Relaxed structures from a DFT study of Mn at the Σ7 (321)[-111] symmetric tilt grain boundary in fcc Cu

They can include metastable forms and reference structures, such as a clean host or a free molecule. Learned potentials proposed many of the starting structures, and made any amorphous part.

A periodic cell (Cu199Mn, net moment 4.2 μB), relaxed in r2SCAN with the first 32 atoms held:
200
Lattice="8.2576 -3.8621 0 8.2576 7.7243 0 0 0 24.3917" pbc="T T T"
Cu 5.228 -0.902 0.662
Cu 3.164 2.96 0.662
Cu 9.357 2.96 0.662
Cu 7.293 6.822 0.662
Cu 3.298 0.558 1.048
Cu 9.491 0.558 1.048
Cu 7.427 4.42 1.048
Cu 13.62 4.42 1.048
Cu 9.492 -2.159 1.667
Cu 7.427 1.703 1.667
Cu 13.621 1.704 1.667
Cu 11.556 5.566 1.667
Cu 7.43 -0.774 1.836
Cu 5.365 3.088 1.836
Cu 11.559 3.088 1.836
Cu 9.494 6.95 1.836
Cu 4.968 -0.919 22.712
Cu 11.162 -0.919 22.712
Cu 9.097 2.943 22.712
Cu 15.29 2.943 22.712
Cu 6.919 -2.384 23.582
Cu 4.854 1.478 23.582
Cu 11.048 1.478 23.582
Cu 8.983 5.34 23.582
Cu 0.879 0.191 23.867
Cu 7.073 0.191 23.867
Cu 5.008 4.053 23.867
Cu 11.202 4.053 23.867
Cu 2.865 -1.233 23.986
Cu 9.059 -1.233 23.986
Cu 6.994 2.629 23.986
Cu 13.188 2.629 23.986
Cu 7.43 -3.18 2.498
Cu 5.366 0.682 2.498
Cu 11.559 0.682 2.497
Cu 9.495 4.544 2.498
Cu 5.385 -1.781 3.006
Cu 3.32 2.081 3.006
Cu 9.513 2.081 3.006
Cu 7.449 5.943 3.007
Cu 3.286 -0.414 3.415
Cu 9.479 -0.415 3.414
Cu 7.414 3.447 3.414
Cu 13.608 3.448 3.414
Cu 1.236 0.917 3.948
Cu 7.428 0.917 3.947
Cu 5.364 4.778 3.946
Cu 11.557 4.78 3.947
Cu 7.438 -1.533 4.377
Cu 5.373 2.329 4.378
Cu 11.566 2.329 4.377
Cu 9.502 6.192 4.377
Cu 5.357 -0.144 4.888
Cu 11.549 -0.145 4.887
Cu 9.484 3.717 4.887
Cu 15.679 3.718 4.887
Cu 3.299 1.229 5.369
Cu 9.491 1.228 5.366
Cu 7.427 5.09 5.366
Cu 13.621 5.091 5.366
Cu 3.294 -1.256 5.812
Cu 9.488 -1.257 5.811
Cu 7.422 2.604 5.811
Cu 13.615 2.605 5.809
Cu 1.234 0.109 6.314
Cu 7.426 0.109 6.314
Cu 5.36 3.97 6.312
Cu 11.553 3.971 6.312
Cu 7.42 -2.358 6.797
Cu 5.354 1.502 6.8
Cu 11.546 1.503 6.797
Cu 9.482 5.366 6.797
Cu 5.359 -0.963 7.262
Cu 3.293 2.897 7.263
Cu 9.485 2.896 7.26
Cu 7.423 6.759 7.258
Cu 7.422 4.251 7.749
Cu 13.616 4.254 7.747
Cu 3.297 0.391 7.755
Cu 9.488 0.39 7.752
Cu 9.482 -2.095 8.184
Cu 7.415 1.764 8.185
Cu 13.607 1.766 8.179
Cu 11.545 5.63 8.182
Cu 7.426 -0.724 8.712
Cu 5.358 3.135 8.71
Cu 11.551 3.137 8.709
Cu 9.491 7 8.713
Cu 7.398 -3.164 9.235
Cu 11.526 0.702 9.241
Cu 9.459 4.564 9.234
Cu 5.337 0.701 9.25
Cu 5.367 -1.768 9.595
Cu 3.304 2.093 9.6
Cu 9.495 2.094 9.594
Cu 7.43 5.956 9.59
Cu 3.288 -0.494 10.134
Cu 9.478 -0.496 10.135
Cu 7.411 3.361 10.128
Cu 13.604 3.367 10.12
Cu 1.216 0.926 10.513
Cu 7.414 0.92 10.522
Cu 5.347 4.785 10.506
Cu 11.532 4.787 10.509
Cu 7.496 -1.497 11.334
Cu 5.459 2.38 11.383
Cu 11.659 2.391 11.387
Cu 9.586 6.253 11.38
Cu 9.434 3.683 11.643
Cu 5.309 -0.188 11.678
Cu 11.511 -0.189 11.652
Cu 15.612 3.67 11.656
Cu 3.314 1.236 11.801
Cu 9.525 1.244 11.791
Cu 7.451 5.1 11.782
Cu 13.621 5.095 11.787
Cu 0.954 0.854 12.85
Cu 13.356 0.917 12.842
Cu 7.167 0.912 12.867
Cu 11.269 4.751 12.853
Cu 9.071 -0.616 13.142
Cu 2.89 -0.569 13.239
Cu 7.001 3.318 13.235
Cu 13.206 3.308 13.248
Cu 9.081 2.237 13.822
Cu 4.933 -1.714 13.862
Cu 2.871 2.181 13.868
Cu 7.017 6.034 13.855
Cu 7.007 -3.089 14.02
Cu 4.939 0.783 14.022
Cu 11.15 0.814 13.963
Cu 9.077 4.667 14.017
Cu 6.984 -0.695 14.67
Cu 4.935 3.197 14.687
Cu 11.146 3.185 14.71
Cu 9.08 7.034 14.706
Cu 9.051 -2.107 15.184
Cu 6.973 1.802 15.193
Cu 13.195 1.785 15.201
Cu 11.122 5.643 15.209
Cu 2.904 0.415 15.607
Mn 9.106 0.416 15.552
Cu 7.035 4.286 15.604
Cu 13.228 4.279 15.617
Cu 4.948 -0.917 16.144
Cu 9.088 2.969 16.142
Cu 15.279 2.95 16.144
Cu 11.174 -0.933 16.16
Cu 7.013 -2.322 16.573
Cu 4.953 1.528 16.576
Cu 11.165 1.543 16.59
Cu 9.076 5.406 16.586
Cu 0.836 0.149 17.091
Cu 7.019 0.142 17.089
Cu 4.976 4.007 17.085
Cu 11.162 4.012 17.096
Cu 2.893 -1.226 17.57
Cu 9.091 -1.236 17.574
Cu 7.028 2.634 17.561
Cu 13.228 2.641 17.572
Cu 2.901 1.251 18.017
Cu 9.093 1.264 18.023
Cu 7.03 5.12 18.011
Cu 13.223 5.123 18.013
Cu 4.954 -0.11 18.518
Cu 11.153 -0.107 18.513
Cu 9.09 3.757 18.517
Cu 15.286 3.758 18.515
Cu 7.032 -1.501 19.001
Cu 4.968 2.36 18.996
Cu 11.163 2.363 19.005
Cu 9.096 6.223 19.003
Cu 9.093 -2.902 19.471
Cu 7.026 0.965 19.463
Cu 13.221 0.965 19.46
Cu 11.157 4.829 19.466
Cu 7.025 3.472 19.95
Cu 2.894 -0.391 19.958
Cu 9.088 -0.39 19.955
Cu 13.219 3.474 19.953
Cu 4.969 -1.764 20.384
Cu 2.904 2.099 20.383
Cu 9.097 2.1 20.39
Cu 7.033 5.96 20.383
Cu 7.022 -3.135 20.912
Cu 4.957 0.728 20.911
Cu 11.151 0.726 20.911
Cu 9.086 4.589 20.912
Cu 7.048 -0.7 21.449
Cu 4.984 3.162 21.445
Cu 11.178 3.162 21.449
Cu 9.112 7.022 21.453
Cu 9.078 -2.094 21.797
Cu 7.013 1.769 21.794
Cu 13.207 1.768 21.794
Cu 11.143 5.63 21.796
Cu 2.901 0.501 22.331
Cu 9.094 0.5 22.33
Cu 7.029 4.362 22.329
Cu 13.223 4.363 22.329

A periodic cell (Cu199Mn, net moment 4.4 μB), relaxed in r2SCAN with the first 32 atoms held:
200
Lattice="8.2576 -3.8621 0 8.2576 7.7243 0 0 0 24.3917" pbc="T T T"
Cu 5.228 -0.902 0.662
Cu 3.164 2.96 0.662
Cu 9.357 2.96 0.662
Cu 7.293 6.822 0.662
Cu 3.298 0.558 1.048
Cu 9.491 0.558 1.048
Cu 7.427 4.42 1.048
Cu 13.62 4.42 1.048
Cu 9.492 -2.159 1.667
Cu 7.427 1.703 1.667
Cu 13.621 1.704 1.667
Cu 11.556 5.566 1.667
Cu 7.43 -0.774 1.836
Cu 5.365 3.088 1.836
Cu 11.559 3.088 1.836
Cu 9.494 6.95 1.836
Cu 4.968 -0.919 22.712
Cu 11.162 -0.919 22.712
Cu 9.097 2.943 22.712
Cu 15.29 2.943 22.712
Cu 6.919 -2.384 23.582
Cu 4.854 1.478 23.582
Cu 11.048 1.478 23.582
Cu 8.983 5.34 23.582
Cu 0.879 0.191 23.867
Cu 7.073 0.191 23.867
Cu 5.008 4.053 23.867
Cu 11.202 4.053 23.867
Cu 2.865 -1.233 23.986
Cu 9.059 -1.233 23.986
Cu 6.994 2.629 23.986
Cu 13.188 2.629 23.986
Cu 7.428 -3.177 2.496
Cu 5.363 0.686 2.496
Cu 11.556 0.685 2.496
Cu 9.492 4.549 2.495
Cu 5.381 -1.775 3.004
Cu 3.316 2.085 3.006
Cu 9.509 2.086 3.004
Cu 7.445 5.947 3.005
Cu 3.28 -0.407 3.414
Cu 9.474 -0.409 3.413
Cu 7.408 3.453 3.412
Cu 13.601 3.454 3.412
Cu 1.228 0.926 3.95
Cu 7.421 0.925 3.946
Cu 5.356 4.786 3.947
Cu 11.549 4.789 3.946
Cu 7.43 -1.523 4.375
Cu 5.364 2.337 4.378
Cu 11.557 2.338 4.375
Cu 9.493 6.201 4.378
Cu 5.346 -0.132 4.885
Cu 11.539 -0.134 4.887
Cu 9.473 3.73 4.88
Cu 15.668 3.728 4.885
Cu 3.287 1.241 5.37
Cu 9.48 1.239 5.362
Cu 7.414 5.099 5.364
Cu 13.609 5.104 5.361
Cu 3.28 -1.241 5.811
Cu 9.476 -1.243 5.813
Cu 7.408 2.616 5.809
Cu 13.602 2.616 5.807
Cu 1.219 0.125 6.319
Cu 7.412 0.125 6.311
Cu 5.346 3.983 6.314
Cu 11.538 3.988 6.308
Cu 7.404 -2.342 6.79
Cu 5.338 1.52 6.803
Cu 11.53 1.52 6.797
Cu 9.464 5.383 6.797
Cu 9.467 2.917 7.245
Cu 5.34 -0.944 7.257
Cu 3.277 2.918 7.265
Cu 7.405 6.772 7.254
Cu 9.471 0.409 7.749
Cu 13.595 4.271 7.735
Cu 3.279 0.413 7.758
Cu 7.402 4.266 7.751
Cu 9.461 -2.072 8.189
Cu 7.392 1.783 8.187
Cu 13.588 1.783 8.179
Cu 11.52 5.652 8.179
Cu 7.403 -0.702 8.702
Cu 5.338 3.157 8.72
Cu 11.532 3.163 8.704
Cu 9.47 7.027 8.72
Cu 7.373 -3.152 9.213
Cu 9.433 4.588 9.234
Cu 5.315 0.723 9.26
Cu 11.504 0.732 9.251
Cu 5.331 -1.75 9.582
Cu 3.279 2.122 9.599
Cu 9.47 2.131 9.564
Cu 7.41 5.977 9.587
Cu 3.259 -0.469 10.135
Cu 9.456 -0.46 10.146
Cu 7.392 3.381 10.138
Cu 13.585 3.392 10.106
Cu 7.398 0.941 10.53
Cu 1.171 0.968 10.528
Cu 5.326 4.813 10.514
Cu 11.494 4.811 10.507
Cu 7.409 -1.498 11.227
Cu 5.437 2.408 11.4
Cu 11.677 2.439 11.42
Cu 9.565 6.276 11.379
Cu 5.271 -0.167 11.689
Cu 11.5 -0.148 11.668
Cu 9.417 3.732 11.665
Cu 15.576 3.698 11.66
Cu 3.272 1.265 11.79
Cu 9.532 1.334 11.756
Cu 7.421 5.129 11.779
Cu 13.566 5.108 11.777
Cu 0.987 0.718 12.87
Cu 7.133 0.923 12.868
Cu 11.298 4.73 12.867
Cu 5.113 4.763 12.866
Mn 9.104 -0.67 13.038
Cu 2.979 -0.594 13.23
Cu 7.068 3.32 13.237
Cu 13.273 3.308 13.261
Cu 5.011 -1.739 13.888
Cu 2.942 2.109 13.899
Cu 9.113 2.139 13.871
Cu 7.072 6.016 13.878
Cu 11.176 0.739 14.046
Cu 7.069 -3.099 14.057
Cu 4.991 0.733 14.083
Cu 9.119 4.612 14.063
Cu 7.054 -0.687 14.715
Cu 11.186 3.148 14.701
Cu 4.996 3.162 14.694
Cu 9.135 6.997 14.754
Cu 9.101 -2.111 15.202
Cu 7.034 1.775 15.211
Cu 13.232 1.763 15.211
Cu 11.17 5.613 15.213
Cu 2.939 0.38 15.634
Cu 9.13 0.384 15.601
Cu 13.263 4.25 15.631
Cu 7.068 4.262 15.621
Cu 4.984 -0.941 16.165
Cu 11.18 -0.936 16.155
Cu 9.118 2.922 16.153
Cu 15.311 2.926 16.165
Cu 7.043 -2.344 16.585
Cu 4.976 1.518 16.584
Cu 11.169 1.511 16.58
Cu 9.108 5.366 16.602
Cu 0.862 0.127 17.11
Cu 7.056 0.134 17.096
Cu 4.992 3.99 17.091
Cu 11.185 3.983 17.095
Cu 2.915 -1.249 17.58
Cu 9.11 -1.243 17.568
Cu 7.047 2.622 17.574
Cu 13.239 2.614 17.576
Cu 2.92 1.243 18.02
Cu 9.114 1.241 18.014
Cu 7.047 5.103 18.023
Cu 13.242 5.102 18.021
Cu 4.978 -0.12 18.519
Cu 11.172 -0.122 18.517
Cu 9.107 3.736 18.523
Cu 15.298 3.742 18.522
Cu 7.048 -1.513 19.003
Cu 4.984 2.349 19.003
Cu 11.176 2.345 19.003
Cu 9.11 6.208 19.013
Cu 9.105 -2.906 19.471
Cu 7.042 0.955 19.467
Cu 13.234 0.951 19.468
Cu 11.17 4.813 19.468
Cu 2.908 -0.399 19.958
Cu 9.102 -0.399 19.953
Cu 7.037 3.462 19.959
Cu 13.229 3.461 19.958
Cu 4.978 -1.773 20.387
Cu 2.915 2.09 20.387
Cu 9.108 2.088 20.387
Cu 7.041 5.952 20.389
Cu 7.03 -3.141 20.914
Cu 4.967 0.72 20.913
Cu 11.159 0.72 20.913
Cu 9.094 4.582 20.916
Cu 7.054 -0.706 21.449
Cu 4.99 3.154 21.452
Cu 11.183 3.155 21.451
Cu 9.119 7.018 21.453
Cu 9.083 -2.097 21.797
Cu 7.019 1.763 21.798
Cu 13.211 1.762 21.798
Cu 11.147 5.625 21.797
Cu 2.905 0.499 22.33
Cu 9.098 0.498 22.329
Cu 7.032 4.361 22.331
Cu 13.226 4.361 22.33

A periodic cell (Cu199Mn, net moment 4.3 μB), relaxed in r2SCAN with the first 32 atoms held:
200
Lattice="8.2576 -3.8621 0 8.2576 7.7243 0 0 0 24.3917" pbc="T T T"
Cu 5.228 -0.902 0.662
Cu 3.164 2.96 0.662
Cu 9.357 2.96 0.662
Cu 7.293 6.822 0.662
Cu 3.298 0.558 1.048
Cu 9.491 0.558 1.048
Cu 7.427 4.42 1.048
Cu 13.62 4.42 1.048
Cu 9.492 -2.159 1.667
Cu 7.427 1.703 1.667
Cu 13.621 1.704 1.667
Cu 11.556 5.566 1.667
Cu 7.43 -0.774 1.836
Cu 5.365 3.088 1.836
Cu 11.559 3.088 1.836
Cu 9.494 6.95 1.836
Cu 4.968 -0.919 22.712
Cu 11.162 -0.919 22.712
Cu 9.097 2.943 22.712
Cu 15.29 2.943 22.712
Cu 6.919 -2.384 23.582
Cu 4.854 1.478 23.582
Cu 11.048 1.478 23.582
Cu 8.983 5.34 23.582
Cu 0.879 0.191 23.867
Cu 7.073 0.191 23.867
Cu 5.008 4.053 23.867
Cu 11.202 4.053 23.867
Cu 2.865 -1.233 23.986
Cu 9.059 -1.233 23.986
Cu 6.994 2.629 23.986
Cu 13.188 2.629 23.986
Cu 7.431 -3.18 2.496
Cu 5.367 0.684 2.496
Cu 11.561 0.683 2.498
Cu 9.496 4.546 2.492
Cu 5.386 -1.78 3.004
Cu 3.322 2.083 3.006
Cu 9.516 2.082 3.003
Cu 7.45 5.943 3.005
Cu 3.288 -0.412 3.411
Cu 9.482 -0.413 3.412
Cu 7.417 3.449 3.412
Cu 13.609 3.448 3.413
Cu 1.237 0.918 3.945
Cu 7.431 0.918 3.944
Cu 5.367 4.78 3.948
Cu 11.56 4.78 3.944
Cu 7.44 -1.532 4.372
Cu 5.377 2.332 4.377
Cu 11.57 2.33 4.378
Cu 9.505 6.191 4.372
Cu 5.359 -0.142 4.882
Cu 11.555 -0.141 4.889
Cu 9.489 3.722 4.877
Cu 15.68 3.716 4.884
Cu 3.303 1.232 5.364
Cu 9.497 1.23 5.361
Cu 7.431 5.091 5.368
Cu 13.625 5.092 5.361
Cu 3.299 -1.256 5.805
Cu 9.493 -1.256 5.806
Cu 7.427 2.607 5.808
Cu 13.621 2.605 5.813
Cu 1.236 0.105 6.304
Cu 7.43 0.111 6.304
Cu 5.368 3.973 6.317
Cu 11.562 3.974 6.309
Cu 7.424 -2.36 6.788
Cu 5.358 1.507 6.795
Cu 11.555 1.506 6.804
Cu 9.489 5.368 6.795
Cu 9.495 2.906 7.238
Cu 5.363 -0.963 7.253
Cu 3.303 2.904 7.265
Cu 7.429 6.759 7.263
Cu 3.298 0.393 7.739
Cu 9.496 0.393 7.737
Cu 13.626 4.257 7.743
Cu 7.432 4.251 7.758
Cu 9.489 -2.105 8.167
Cu 7.416 1.767 8.176
Cu 13.617 1.764 8.187
Cu 11.555 5.632 8.176
Cu 7.43 -0.728 8.689
Cu 5.369 3.139 8.72
Cu 11.565 3.145 8.709
Cu 9.498 7.003 8.709
Cu 7.415 -3.153 9.239
Cu 5.328 0.697 9.226
Cu 9.477 4.573 9.235
Cu 11.53 0.712 9.269
Cu 5.381 -1.763 9.593
Cu 3.312 2.091 9.594
Cu 9.491 2.109 9.555
Cu 7.449 5.957 9.599
Cu 3.292 -0.491 10.116
Cu 9.483 -0.51 10.093
Cu 13.639 3.379 10.103
Cu 7.434 3.355 10.151
Cu 1.222 0.93 10.513
Cu 7.394 0.898 10.499
Cu 5.374 4.786 10.52
Cu 11.557 4.801 10.509
Cu 7.544 -1.465 11.407
Cu 5.475 2.357 11.368
Cu 11.728 2.423 11.386
Cu 9.605 6.278 11.392
Cu 9.475 3.729 11.646
Cu 5.299 -0.201 11.668
Cu 11.557 -0.209 11.667
Cu 15.639 3.679 11.668
Cu 3.32 1.225 11.791
Mn 9.54 1.25 11.808
Cu 7.468 5.109 11.797
Cu 13.656 5.089 11.786
Cu 0.973 0.888 12.862
Cu 7.139 0.876 12.867
Cu 13.359 0.918 12.867
Cu 11.308 4.765 12.861
Cu 7.024 3.288 13.214
Cu 2.906 -0.564 13.254
Cu 9.065 -0.589 13.297
Cu 13.238 3.319 13.27
Cu 4.972 -1.706 13.866
Cu 2.894 2.153 13.867
Cu 9.058 2.172 13.928
Cu 7.033 6.026 13.871
Cu 7.036 -3.082 14.039
Cu 4.947 0.767 14.046
Cu 11.145 0.766 14.04
Cu 9.093 4.639 14.022
Cu 7.015 -0.684 14.727
Cu 4.958 3.179 14.691
Cu 11.149 3.175 14.698
Cu 9.094 7.037 14.705
Cu 9.069 -2.099 15.231
Cu 6.986 1.78 15.215
Cu 13.199 1.779 15.212
Cu 11.136 5.637 15.209
Cu 2.906 0.41 15.622
Cu 9.098 0.41 15.638
Cu 7.043 4.269 15.603
Cu 13.233 4.276 15.622
Cu 11.153 -0.92 16.15
Cu 4.955 -0.92 16.153
Cu 15.283 2.944 16.151
Cu 9.089 2.95 16.184
Cu 7.013 -2.333 16.592
Cu 4.944 1.531 16.583
Cu 11.143 1.532 16.581
Cu 9.079 5.392 16.579
Cu 0.836 0.136 17.101
Cu 7.026 0.145 17.102
Cu 4.967 4.004 17.085
Cu 11.162 4.006 17.093
Cu 2.893 -1.231 17.572
Cu 9.087 -1.23 17.579
Cu 7.021 2.634 17.573
Cu 13.217 2.632 17.571
Cu 2.896 1.255 18.017
Cu 9.091 1.255 18.025
Cu 7.027 5.116 18.011
Cu 13.22 5.118 18.018
Cu 4.956 -0.109 18.519
Cu 11.152 -0.109 18.515
Cu 9.088 3.757 18.529
Cu 15.279 3.751 18.519
Cu 7.029 -1.504 19.008
Cu 4.965 2.359 19.001
Cu 11.16 2.359 19.003
Cu 9.094 6.219 19.005
Cu 9.088 -2.9 19.468
Cu 7.024 0.964 19.47
Cu 13.219 0.963 19.462
Cu 11.155 4.827 19.467
Cu 2.894 -0.391 19.956
Cu 9.088 -0.391 19.959
Cu 7.023 3.472 19.956
Cu 13.216 3.471 19.955
Cu 4.966 -1.765 20.387
Cu 2.902 2.097 20.384
Cu 9.095 2.097 20.388
Cu 7.03 5.958 20.385
Cu 7.02 -3.137 20.915
Cu 4.955 0.727 20.914
Cu 11.15 0.726 20.913
Cu 9.085 4.59 20.919
Cu 4.983 3.161 21.448
Cu 11.176 3.161 21.449
Cu 9.112 7.024 21.449
Cu 7.048 -0.701 21.451
Cu 9.077 -2.095 21.797
Cu 7.011 1.768 21.798
Cu 13.205 1.767 21.795
Cu 11.141 5.63 21.797
Cu 2.9 0.501 22.331
Cu 9.093 0.501 22.332
Cu 7.028 4.362 22.331
Cu 13.222 4.362 22.331

A slab (Cu199Mn, net moment 4.1 μB), relaxed in r2SCAN with the first 32 atoms held:
200
Lattice="8.2576 -3.8621 0 8.2576 7.7243 0 0 0 36.37" pbc="T T F"
Cu 4.974 -0.899 16.291
Cu 11.168 -0.899 16.291
Cu 9.103 2.963 16.291
Cu 15.297 2.963 16.291
Cu 6.921 -2.365 17.173
Cu 4.856 1.497 17.173
Cu 11.05 1.497 17.173
Cu 8.985 5.359 17.173
Cu 0.884 0.216 17.443
Cu 7.078 0.216 17.443
Cu 5.014 4.078 17.443
Cu 11.207 4.078 17.443
Cu 2.869 -1.207 17.562
Cu 9.063 -1.207 17.562
Cu 6.998 2.655 17.562
Cu 13.192 2.655 17.562
Cu 5.237 -0.889 18.631
Cu 11.431 -0.889 18.631
Cu 9.366 2.973 18.631
Cu 15.559 2.973 18.631
Cu 3.312 0.571 19.028
Cu 9.506 0.571 19.028
Cu 7.441 4.433 19.028
Cu 13.635 4.433 19.028
Cu 9.502 -2.153 19.629
Cu 7.438 1.709 19.629
Cu 13.631 1.709 19.629
Cu 11.566 5.571 19.629
Cu 7.442 -0.772 19.793
Cu 5.377 3.09 19.793
Cu 11.571 3.09 19.793
Cu 9.506 6.952 19.793
Cu 9.113 -2.841 6.509
Cu 7.049 1.021 6.509
Cu 13.242 1.021 6.509
Cu 11.178 4.883 6.508
Cu 2.887 -0.374 6.901
Cu 9.08 -0.374 6.901
Cu 7.016 3.488 6.901
Cu 13.209 3.488 6.901
Cu 4.952 -1.746 7.311
Cu 2.887 2.116 7.311
Cu 9.08 2.116 7.311
Cu 7.016 5.979 7.311
Cu 7.004 -3.139 7.755
Cu 4.94 0.723 7.755
Cu 11.133 0.723 7.755
Cu 9.069 4.585 7.755
Cu 6.991 -0.691 8.222
Cu 4.927 3.171 8.222
Cu 11.12 3.171 8.222
Cu 9.056 7.034 8.222
Cu 9.062 -2.032 8.763
Cu 6.997 1.83 8.763
Cu 13.191 1.83 8.763
Cu 11.126 5.692 8.763
Cu 2.887 0.459 9.226
Cu 9.08 0.459 9.226
Cu 7.016 4.321 9.226
Cu 13.209 4.321 9.226
Cu 4.957 -0.92 9.695
Cu 11.15 -0.92 9.696
Cu 9.085 2.942 9.696
Cu 15.279 2.942 9.696
Cu 7.018 -2.303 10.172
Cu 4.953 1.559 10.172
Cu 11.146 1.559 10.172
Cu 9.082 5.421 10.172
Cu 0.829 0.165 10.643
Cu 7.022 0.165 10.642
Cu 4.957 4.027 10.643
Cu 11.151 4.027 10.642
Cu 2.896 -1.209 11.13
Cu 9.09 -1.209 11.13
Cu 7.025 2.653 11.13
Cu 13.218 2.653 11.13
Cu 2.897 1.278 11.598
Cu 9.09 1.278 11.598
Cu 7.025 5.14 11.598
Cu 13.219 5.14 11.598
Cu 4.96 -0.094 12.08
Cu 11.153 -0.094 12.081
Cu 9.089 3.768 12.081
Cu 15.282 3.768 12.08
Cu 7.032 -1.478 12.573
Cu 4.968 2.384 12.573
Cu 11.161 2.384 12.573
Cu 9.096 6.246 12.573
Cu 9.091 -2.877 13.034
Cu 7.026 0.985 13.033
Cu 13.22 0.985 13.034
Cu 11.155 4.847 13.033
Cu 2.897 -0.373 13.523
Cu 9.09 -0.373 13.523
Cu 7.025 3.489 13.523
Cu 13.219 3.489 13.523
Cu 4.971 -1.743 13.963
Cu 2.906 2.119 13.963
Cu 9.099 2.119 13.963
Cu 7.035 5.981 13.963
Cu 7.027 -3.118 14.481
Cu 4.962 0.744 14.481
Cu 11.155 0.744 14.481
Cu 9.091 4.606 14.481
Cu 7.052 -0.684 15.02
Cu 4.988 3.179 15.021
Cu 11.181 3.179 15.02
Cu 9.117 7.041 15.021
Cu 9.081 -2.077 15.37
Cu 7.017 1.785 15.37
Cu 13.21 1.785 15.37
Cu 11.146 5.648 15.37
Cu 2.907 0.518 15.898
Cu 9.1 0.518 15.898
Cu 7.036 4.38 15.897
Cu 13.23 4.38 15.897
Cu 7.443 -3.176 20.477
Cu 5.381 0.687 20.477
Cu 11.574 0.687 20.479
Cu 9.509 4.551 20.472
Cu 5.398 -1.774 20.98
Cu 3.334 2.089 20.979
Cu 9.527 2.088 20.98
Cu 7.462 5.95 20.982
Cu 3.299 -0.412 21.388
Cu 9.492 -0.413 21.388
Cu 13.621 3.449 21.39
Cu 7.426 3.45 21.389
Cu 1.248 0.92 21.911
Cu 7.443 0.925 21.915
Cu 5.378 4.788 21.919
Cu 11.573 4.787 21.915
Cu 7.453 -1.522 22.346
Cu 5.388 2.34 22.348
Cu 11.58 2.34 22.349
Cu 9.517 6.201 22.347
Cu 5.37 -0.141 22.867
Cu 11.564 -0.14 22.868
Cu 9.499 3.725 22.857
Cu 15.692 3.721 22.868
Cu 3.31 1.231 23.331
Cu 9.506 1.231 23.333
Cu 7.442 5.093 23.34
Cu 13.637 5.096 23.335
Cu 9.503 -1.257 23.785
Cu 3.309 -1.25 23.792
Cu 7.435 2.612 23.793
Cu 13.63 2.611 23.795
Cu 1.246 0.122 24.288
Cu 7.437 0.122 24.288
Cu 5.375 3.983 24.294
Cu 11.57 3.988 24.287
Cu 7.443 -2.346 24.763
Cu 5.365 1.507 24.758
Cu 11.566 1.513 24.768
Cu 9.504 5.377 24.762
Cu 3.308 2.878 25.244
Cu 9.501 2.893 25.231
Cu 7.438 6.747 25.249
Cu 5.373 -0.977 25.251
Cu 3.303 0.394 25.724
Cu 9.501 0.38 25.713
Cu 7.439 4.252 25.736
Cu 13.637 4.263 25.719
Cu 9.49 -2.076 26.195
Cu 7.414 1.779 26.188
Cu 13.63 1.784 26.192
Cu 11.557 5.651 26.192
Cu 7.432 -0.686 26.689
Cu 5.373 3.16 26.679
Cu 11.583 3.181 26.674
Cu 9.492 7.042 26.677
Cu 7.421 -3.167 27.145
Cu 11.579 0.678 27.138
Cu 5.352 0.686 27.15
Cu 9.489 4.576 27.152
Cu 5.333 -1.806 27.615
Cu 3.269 2.054 27.61
Cu 7.402 5.925 27.615
Mn 9.486 2.054 27.651
Cu 3.257 -0.463 28.148
Cu 13.591 3.402 28.145
Cu 9.451 -0.487 28.176
Cu 7.375 3.411 28.17
Cu 1.202 0.938 28.622
Cu 5.336 4.82 28.619
Cu 11.524 4.81 28.619
Cu 7.382 0.942 28.65
Cu 7.4 -1.523 29.076
Cu 5.338 2.344 29.071
Cu 11.566 2.36 29.124
Cu 9.475 6.212 29.075
Cu 5.321 -0.157 29.483
Cu 11.536 -0.135 29.465
Cu 9.473 3.736 29.534
Cu 15.663 3.719 29.477
Cu 9.504 1.239 29.935
Cu 3.301 1.254 29.866
Cu 7.432 5.128 29.877
Cu 13.625 5.101 29.872
